Relaxed structures from a DFT study of CF4 adsorbed on amorphous SiO2 with 4.1 OH per nm²

They can include metastable forms and reference structures, such as a clean host or a free molecule. Learned potentials proposed many of the starting structures, and made any amorphous part.

A slab (CF4H12O60Si29), relaxed in r2SCAN+rVV10 with the first 34 atoms held:
106
Lattice="12.0481 0 0 -0.1842 12.0409 0 0 0 28" pbc="T T F"
H 6.495 8.504 5
H 1.397 2.37 5.221
H 5.891 4.253 5.189
H 11.44 11.547 5.236
O 0.269 11.591 5.618
O 0.771 2.226 5.933
O 8.161 3.645 6.092
H 10.633 4.226 6.212
Si 6.606 3.958 6.436
Si 6.571 8.685 6.449
Si 0.771 0.764 6.654
O 7.192 10.182 6.744
H 2.94 4.14 6.884
Si 9.444 3.98 7.027
O 5.941 2.668 7.147
O 7.549 7.546 7.092
O 5.076 8.57 7.086
O 2.237 0.405 7.21
O 6.488 5.182 7.481
O 9.145 0.083 7.704
O 11.695 0.874 7.784
O 9.067 5.368 7.81
O 3.884 10.753 7.875
O 9.703 2.679 7.951
Si 7.654 6.183 7.968
Si 7.948 10.878 8
Si 3.326 0.06 8.346
Si 10.2 1.178 8.301
Si 4.285 9.267 8.312
O 8.806 9.659 8.647
O 2.967 8.441 8.835
O 6.863 11.426 9.101
O 5.329 9.28 9.562
O 2.308 11.819 9.685
Si 3.014 4.288 8.329
O 2.997 5.884 8.461
O 4.471 1.165 8.661
Si 5.367 2.515 8.669
O 4.386 3.749 8.987
O 1.81 3.567 9.147
O 7.324 6.417 9.536
Si 2.849 7.019 9.568
O 6.532 2.624 9.807
O 10.354 1.096 9.903
Si 9.196 9.472 10.216
O 1.403 6.796 10.274
O 10.681 9.996 10.505
O 11.734 3.274 10.556
O 4.136 7.022 10.568
Si 1.303 3.302 10.665
O 9.002 7.959 10.715
Si 7.105 11.491 10.705
O 9.045 3.179 10.781
Si 10.454 2.362 10.918
Si 4.962 8.394 10.908
O 7.965 0.861 11.034
Si 7.609 2.434 11.01
Si 7.658 7.079 10.966
Si 2.012 0.273 11.144
O 8.177 10.36 11.104
O 1.949 1.909 11.231
O 0.337 11.775 11.382
O 6.408 7.992 11.489
O 1.709 4.574 11.621
Si 1.184 6.118 11.735
O 5.861 11.322 11.724
Si 11.424 10.569 11.82
O 3.969 9.243 11.851
O 7.946 6.046 12.169
O 11.723 6.121 12.346
O 2.772 11.607 12.259
O 10.728 1.827 12.409
O 0.219 9.304 12.374
O 7.123 2.758 12.518
O 1.968 7.166 12.711
O 10.364 11.22 12.888
Si 3.372 10.264 12.956
Si 1.172 8.442 13.369
Si 5.948 11.276 13.377
Si 10.296 0.699 13.475
H 8.008 10.406 13.468
Si 8.246 6.449 13.73
O 8.736 0.937 13.804
F 3.455 3.084 13.843
Si 11.205 6.581 13.837
O 9.715 7.167 13.759
O 6.214 0.729 13.948
Si 7.373 1.852 13.872
O 2.28 9.491 13.882
O 7.135 10.266 13.854
O 4.572 10.668 13.938
H 7.033 8.327 14.133
F 1.334 3.256 14.245
O 7.122 7.391 14.37
O 0.159 7.734 14.425
F 2.344 1.363 14.531
C 2.48 2.671 14.626
O 8.354 5.095 14.626
O 11.238 0.949 14.768
O 11.122 5.289 14.829
H 11.836 4.647 14.86
H 9.261 4.911 14.921
H 7.534 3.696 15.071
O 7.293 2.755 15.182
H 11.128 0.392 15.539
F 2.731 3.008 15.878

A slab (CF4H12O60Si29), relaxed in r2SCAN+rVV10 with the first 34 atoms held:
106
Lattice="12.0481 0 0 -0.1842 12.0409 0 0 0 28" pbc="T T F"
H 6.495 8.504 5
H 1.397 2.37 5.221
H 5.891 4.253 5.189
H 11.44 11.547 5.236
O 0.269 11.591 5.618
O 0.771 2.226 5.933
O 8.161 3.645 6.092
H 10.633 4.226 6.212
Si 6.606 3.958 6.436
Si 6.571 8.685 6.449
Si 0.771 0.764 6.654
O 7.192 10.182 6.744
H 2.94 4.14 6.884
Si 9.444 3.98 7.027
O 5.941 2.668 7.147
O 7.549 7.546 7.092
O 5.076 8.57 7.086
O 2.237 0.405 7.21
O 6.488 5.182 7.481
O 9.145 0.083 7.704
O 11.695 0.874 7.784
O 9.067 5.368 7.81
O 3.884 10.753 7.875
O 9.703 2.679 7.951
Si 7.654 6.183 7.968
Si 7.948 10.878 8
Si 3.326 0.06 8.346
Si 10.2 1.178 8.301
Si 4.285 9.267 8.312
O 8.806 9.659 8.647
O 2.967 8.441 8.835
O 6.863 11.426 9.101
O 5.329 9.28 9.562
O 2.308 11.819 9.685
Si 3.016 4.294 8.328
O 3.013 5.89 8.451
O 4.471 1.165 8.661
Si 5.367 2.516 8.671
O 4.385 3.748 8.989
O 1.808 3.591 9.154
O 7.322 6.417 9.536
Si 2.853 7.017 9.565
O 6.525 2.628 9.819
O 10.349 1.092 9.902
Si 9.196 9.47 10.215
O 1.409 6.776 10.269
O 11.727 3.272 10.546
O 10.685 9.987 10.495
O 4.137 7.028 10.566
Si 1.295 3.304 10.665
O 8.998 7.958 10.717
Si 7.107 11.489 10.705
O 9.042 3.178 10.782
Si 10.451 2.359 10.915
Si 4.96 8.399 10.909
O 7.961 0.862 11.033
Si 7.607 2.434 11.018
Si 7.653 7.078 10.968
Si 2.013 0.278 11.143
O 8.183 10.363 11.103
O 1.947 1.912 11.218
O 0.338 11.775 11.368
O 6.404 7.993 11.492
O 1.686 4.563 11.645
Si 1.181 6.116 11.736
O 5.866 11.318 11.728
O 3.964 9.252 11.846
Si 11.436 10.561 11.804
O 7.937 6.044 12.171
O 11.716 6.138 12.339
O 0.24 9.3 12.348
O 2.767 11.62 12.269
O 10.731 1.82 12.403
O 7.142 2.75 12.537
F 4.546 4.993 12.538
O 1.97 7.166 12.706
O 10.384 11.202 12.883
Si 3.371 10.272 12.956
Si 1.179 8.444 13.361
Si 5.956 11.267 13.38
Si 10.318 0.682 13.465
H 8.014 10.399 13.489
F 4.264 3.121 13.583
C 4.345 4.434 13.72
Si 8.236 6.448 13.732
O 8.756 0.895 13.793
Si 11.199 6.597 13.83
O 9.705 7.171 13.757
Si 7.407 1.827 13.88
O 2.283 9.492 13.882
O 7.134 10.245 13.854
O 4.575 10.667 13.938
O 6.239 0.715 13.958
H 7.033 8.33 14.135
F 3.209 4.888 14.241
O 7.112 7.392 14.369
O 0.155 7.749 14.415
F 5.343 4.744 14.528
O 8.35 5.096 14.631
O 11.268 0.945 14.749
O 11.121 5.307 14.827
H 11.863 4.704 14.915
H 9.259 4.915 14.924
H 7.568 3.668 15.083
O 7.378 2.717 15.201
H 11.186 0.379 15.518

A slab (CF4H12O60Si29), relaxed in r2SCAN+rVV10 with the first 34 atoms held:
106
Lattice="12.0481 0 0 -0.1842 12.0409 0 0 0 28" pbc="T T F"
H 6.495 8.504 5
H 1.397 2.37 5.221
H 5.891 4.253 5.189
H 11.44 11.547 5.236
O 0.269 11.591 5.618
O 0.771 2.226 5.933
O 8.161 3.645 6.092
H 10.633 4.226 6.212
Si 6.606 3.958 6.436
Si 6.571 8.685 6.449
Si 0.771 0.764 6.654
O 7.192 10.182 6.744
H 2.94 4.14 6.884
Si 9.444 3.98 7.027
O 5.941 2.668 7.147
O 7.549 7.546 7.092
O 5.076 8.57 7.086
O 2.237 0.405 7.21
O 6.488 5.182 7.481
O 9.145 0.083 7.704
O 11.695 0.874 7.784
O 9.067 5.368 7.81
O 3.884 10.753 7.875
O 9.703 2.679 7.951
Si 7.654 6.183 7.968
Si 7.948 10.878 8
Si 3.326 0.06 8.346
Si 10.2 1.178 8.301
Si 4.285 9.267 8.312
O 8.806 9.659 8.647
O 2.967 8.441 8.835
O 6.863 11.426 9.101
O 5.329 9.28 9.562
O 2.308 11.819 9.685
Si 3.013 4.288 8.329
O 2.995 5.884 8.462
O 4.471 1.165 8.661
Si 5.367 2.516 8.669
O 4.386 3.749 8.987
O 1.81 3.566 9.147
O 7.324 6.417 9.536
Si 2.848 7.019 9.569
O 6.532 2.625 9.806
O 10.354 1.096 9.903
Si 9.196 9.473 10.216
O 1.402 6.798 10.276
O 10.681 9.997 10.505
O 11.735 3.273 10.559
O 4.136 7.022 10.568
Si 1.304 3.302 10.666
O 9.002 7.959 10.715
Si 7.105 11.491 10.705
O 9.046 3.179 10.782
Si 10.455 2.361 10.919
Si 4.962 8.394 10.908
O 7.965 0.862 11.032
Si 7.609 2.435 11.009
Si 7.659 7.079 10.966
Si 2.013 0.273 11.145
O 8.177 10.36 11.104
O 1.952 1.909 11.232
O 0.337 11.776 11.382
O 6.408 7.992 11.488
O 1.711 4.575 11.62
Si 1.184 6.118 11.736
O 5.862 11.323 11.725
Si 11.425 10.569 11.819
O 3.969 9.242 11.851
O 7.945 6.047 12.169
O 11.723 6.12 12.348
O 2.772 11.606 12.258
O 10.728 1.825 12.411
O 0.221 9.305 12.372
O 7.123 2.758 12.517
O 1.968 7.166 12.713
O 10.365 11.218 12.888
Si 3.372 10.264 12.956
Si 1.172 8.443 13.37
Si 5.948 11.278 13.377
Si 10.293 0.696 13.475
H 8.008 10.408 13.469
Si 8.244 6.453 13.73
O 8.733 0.933 13.799
Si 11.202 6.583 13.837
O 9.713 7.172 13.758
O 6.212 0.731 13.948
Si 7.372 1.852 13.871
O 2.28 9.49 13.883
O 7.135 10.268 13.855
O 4.572 10.668 13.939
F 3.356 3.167 13.976
H 7.032 8.332 14.131
F 1.202 3.228 14.19
O 7.12 7.397 14.368
O 0.156 7.736 14.424
F 2.271 1.367 14.473
C 2.335 2.671 14.645
O 8.351 5.101 14.628
O 11.229 0.945 14.773
H 11.818 4.637 14.843
O 11.116 5.294 14.832
H 9.259 4.919 14.924
H 7.537 3.697 15.068
O 7.3 2.755 15.181
H 11.107 0.392 15.546
F 2.456 2.952 15.93
